Relaxed structures: P-3m1 SiTe2(01-11) on Pnma SrCaSi(101)

4 cells of SiTe2(01-11) on 2 of SrCaSi(101), with [10-1-1] along [010]; the film is strained by +4.6% and +0.1% in the plane and −1.9% along its normal. The learned potential PET-MAD placed the film on the substrate, for up to three pairs of terminations. DFT then relaxed up to 6 Å on each side of the interface, with the rest of the substrate held and the rest of the film rigid, and the same atoms of each slab alone.

The interface (32 Ca, 48 Si, 32 Sr and 32 Te atoms), relaxed in r2SCAN+rVV10:
144
Lattice="9.8219 0 0 0 12.1643 0 0 0 48" pbc="T T F"
Sr 3.693 10.848 7.046
Sr 8.604 10.848 7.046
Si 1.228 0.926 7.494
Si 6.139 0.926 7.494
Sr 1.224 3.997 7.552
Sr 6.134 3.997 7.552
Ca 3.678 7.076 7.879
Ca 8.588 7.076 7.879
Si 1.222 8.576 8.437
Si 6.133 8.576 8.437
Ca 3.686 1.682 8.86
Ca 8.597 1.682 8.86
Si 3.681 4.636 9.832
Si 8.592 4.636 9.832
Ca 1.232 11.294 9.771
Ca 6.143 11.294 9.771
Ca 1.227 6.301 10.481
Ca 6.138 6.301 10.481
Sr 3.685 8.873 11.059
Sr 8.596 8.873 11.059
Sr 1.23 2.485 11.286
Sr 6.141 2.485 11.286
Si 3.685 12.09 11.38
Si 8.596 12.09 11.38
Sr 3.683 5.219 13.192
Sr 8.594 5.219 13.192
Si 1.228 7.813 13.21
Si 6.139 7.813 13.21
Sr 1.228 11.072 13.451
Sr 6.139 11.072 13.451
Ca 3.683 1.493 13.918
Ca 8.594 1.493 13.918
Si 1.228 3.177 14.491
Si 6.139 3.177 14.491
Ca 3.683 8.585 14.813
Ca 8.594 8.585 14.813
Ca 1.228 5.994 15.703
Ca 6.139 5.994 15.703
Si 3.683 11.402 16.025
Si 8.594 11.402 16.025
Ca 1.228 0.922 16.597
Ca 6.139 0.922 16.597
Sr 3.683 3.507 17.064
Sr 8.594 3.507 17.064
Si 3.683 6.766 17.306
Si 8.594 6.766 17.306
Sr 1.228 9.36 17.323
Sr 6.139 9.36 17.323
Si 1.228 2.465 19.248
Si 6.139 2.465 19.248
Sr 3.683 12.035 19.23
Sr 8.594 12.035 19.23
Sr 1.228 5.723 19.489
Sr 6.139 5.723 19.489
Ca 3.683 8.309 19.956
Ca 8.594 8.309 19.956
Si 1.228 9.993 20.529
Si 6.139 9.993 20.529
Ca 3.683 3.236 20.85
Ca 8.594 3.236 20.85
Ca 1.228 0.646 21.741
Ca 6.139 0.646 21.741
Si 3.683 6.053 22.062
Si 8.594 6.053 22.062
Ca 1.228 7.737 22.635
Ca 6.139 7.737 22.635
Sr 3.683 10.323 23.102
Sr 8.594 10.323 23.102
Si 3.683 1.417 23.343
Si 8.594 1.417 23.343
Sr 1.228 4.011 23.361
Sr 6.139 4.011 23.361
Sr 8.815 6.596 25.181
Si 6.055 9.428 25.204
Si 1.158 9.134 25.272
Sr 3.473 6.742 25.36
Sr 1.078 0.386 25.464
Sr 6.209 0.448 25.58
Ca 3.705 2.998 25.968
Ca 8.608 2.97 26.016
Si 6.178 4.523 26.553
Si 1.21 4.582 26.693
Ca 8.601 10.014 26.879
Ca 3.369 10.181 26.915
Ca 6.219 7.367 27.215
Si 8.649 0.551 27.732
Si 3.926 0.96 28.122
Ca 1.069 7.395 28.207
Si 3.859 7.809 28.725
Ca 1.09 2.053 28.914
Sr 3.611 4.687 29.023
Ca 6.608 2.08 29.064
Sr 8.4 5.105 29.156
Sr 5.679 10.492 29.308
Si 8.054 8.324 29.35
Te 2.526 9.646 29.901
Te 5.815 6.99 30.224
Si 3.98 1.23 30.403
Sr 9.297 11.588 30.637
Te 8.881 2.802 31.323
Te 1.352 6.221 31.288
Te 4.998 3.307 31.532
Si 1.578 3.578 31.467
Te 6.382 0.008 31.917
Te 2.18 0.517 31.935
Te 8.654 8.796 31.947
Si 8.665 6.114 32.106
Si 6.085 9.54 32.242
Te 1.587 3.285 34.089
Te 8.797 6.004 34.645
Te 1.923 8.593 34.692
Te 9.313 11.606 34.729
Te 3.997 0.198 34.791
Si 4.296 2.843 34.776
Te 4.494 5.552 34.763
Si 1.783 5.919 34.818
Si 9.056 8.895 34.774
Te 6.085 9.321 34.773
Si 6.609 11.997 34.838
Te 6.946 2.508 34.859
Te 4.084 2.725 37.472
Te 1.628 5.766 37.472
Te 8.995 8.807 37.472
Te 6.539 11.848 37.472
Te 1.233 0.776 37.557
Te 8.6 3.817 37.557
Te 6.144 6.858 37.557
Te 3.689 9.899 37.557
Si 6.646 2.291 37.658
Si 4.191 5.332 37.658
Si 1.735 8.373 37.658
Si 9.102 11.414 37.658
Si 1.196 0.769 40.088
Si 8.563 3.81 40.088
Si 6.107 6.851 40.088
Si 3.652 9.892 40.088
Te 6.602 2.281 40.385
Te 4.147 5.322 40.385
Te 1.691 8.363 40.385
Te 9.058 11.404 40.385
Te 3.39 0.027 41.148
Te 0.934 3.068 41.148
Te 8.301 6.109 41.148
Te 5.845 9.15 41.148

The strained slab of P-3m1 SiTe2(01-11) alone (16 Si and 32 Te atoms), relaxed in r2SCAN+rVV10:
48
Lattice="9.8219 0 0 0 12.1643 0 0 0 24" pbc="T T F"
Te 0.422 2.172 6.817
Te 7.79 5.214 6.816
Te 5.333 8.255 6.815
Te 2.878 11.295 6.815
Te 4.58 3.008 7.01
Te 2.125 6.05 7.009
Te 9.491 9.092 7.008
Te 7.036 12.132 7.009
Si 2.7 1.495 7.743
Si 0.245 4.537 7.743
Si 7.611 7.579 7.742
Si 5.156 10.619 7.742
Si 7.261 0.131 9.493
Si 4.805 3.172 9.494
Si 2.349 6.213 9.493
Si 9.716 9.254 9.492
Te 2.952 1.675 10.259
Te 0.497 4.715 10.259
Te 7.863 7.756 10.258
Te 5.407 10.799 10.257
Te 7.137 2.545 10.357
Te 4.682 5.586 10.357
Te 2.227 8.627 10.357
Te 9.594 11.668 10.357
Te 4.119 2.737 13.537
Te 1.664 5.778 13.537
Te 9.03 8.819 13.537
Te 6.575 11.86 13.537
Te 1.269 0.788 13.621
Te 8.635 3.829 13.621
Te 6.18 6.87 13.621
Te 3.724 9.911 13.621
Si 6.682 2.303 13.722
Si 4.226 5.344 13.722
Si 1.771 8.385 13.722
Si 9.137 11.426 13.722
Si 1.232 0.78 16.152
Si 8.598 3.822 16.152
Si 6.143 6.863 16.152
Si 3.687 9.904 16.152
Te 6.638 2.292 16.449
Te 4.182 5.333 16.449
Te 1.727 8.375 16.449
Te 9.093 11.416 16.449
Te 3.425 0.038 17.213
Te 0.97 3.08 17.213
Te 8.336 6.121 17.213
Te 5.881 9.162 17.213
